Relaxed crystal structures

Ca3Mg2Fe(CO3)6 (P-1), relaxed in r2SCAN+U:
{"group": "P-1", "cell": {"a": 4.819, "b": 6.019, "c": 12.374, "alpha": 100.4, "beta": 89.61, "gamma": 113.69}, "sites": [["Ca", "1a", 0, 0, 0], ["Ca", "2i", 0.345, 0.6661, 0.6697], ["Mg", "2i", 0.3316, 0.6682, 0.166], ["Fe", "1b", 0, 0, 0.5], ["C", "2i", 0.0127, 0.0151, 0.7496], ["C", "2i", 0.3234, 0.6466, 0.9192], ["C", "2i", 0.3368, 0.6867, 0.4134], ["O", "2i", 0.0678, 0.9089, 0.6574], ["O", "2i", 0.0721, 0.691, 0.4225], ["O", "2i", 0.1254, 0.5664, 0.8367], ["O", "2i", 0.2113, 0.0989, 0.8322], ["O", "2i", 0.2457, 0.9711, 0.2393], ["O", "2i", 0.2648, 0.7439, 0.0129], ["O", "2i", 0.4063, 0.5995, 0.3198], ["O", "2i", 0.4155, 0.3617, 0.0932], ["O", "2i", 0.4756, 0.2383, 0.5014]]}

Fe2GaO2(BO3) (Pbam), relaxed in r2SCAN+U:
{"group": "Pbam", "cell": {"a": 9.603, "b": 12.275, "c": 3.01}, "sites": [["Fe", "2a", 0, 0, 0], ["Fe", "2d", 0, 0.5, 0.5], ["Fe", "4g", -0.0061, 0.2741, 0], ["Ga", "4h", 0.2409, 0.1165, 0.5], ["B", "4h", 0.2385, 0.8643, 0.5], ["O", "4g", 0.1105, 0.1416, 0], ["O", "4g", 0.1262, 0.5858, 0], ["O", "4h", 0.1188, 0.3633, 0.5], ["O", "4h", 0.1629, 0.9604, 0.5], ["O", "4h", 0.1681, 0.7662, 0.5]]}

CaLaFeSbO6 (P1), relaxed in r2SCAN+U:
{"group": "P1", "cell": {"a": 5.555, "b": 5.691, "c": 8.011, "alpha": 90.35, "beta": 90.38, "gamma": 91.66}, "sites": [["Ca", "1a", 0, 0, 0], ["Ca", "1a", 0.4909, 0.3951, 0.4963], ["La", "1a", 0.0164, 0.903, 0.4952], ["La", "1a", 0.5282, 0.4922, 0.9955], ["Fe", "1a", 0.0116, 0.4474, 0.2477], ["Fe", "1a", 0.5119, 0.9473, 0.7467], ["Sb", "1a", 0.0128, 0.4461, 0.7458], ["Sb", "1a", 0.5088, 0.9494, 0.245], ["O", "1a", 0.1054, 0.411, 0.9843], ["O", "1a", 0.208, 0.1707, 0.6902], ["O", "1a", 0.2272, 0.1438, 0.2922], ["O", "1a", 0.305, 0.6474, 0.6974], ["O", "1a", 0.3141, 0.6569, 0.2977], ["O", "1a", 0.4106, 0.9192, 0.0079], ["O", "1a", 0.5991, 0.9827, 0.4839], ["O", "1a", 0.7108, 0.2373, 0.1976], ["O", "1a", 0.7257, 0.2396, 0.7941], ["O", "1a", 0.7947, 0.7578, 0.1978], ["O", "1a", 0.8252, 0.7278, 0.8039], ["O", "1a", 0.908, 0.4774, 0.5096]]}
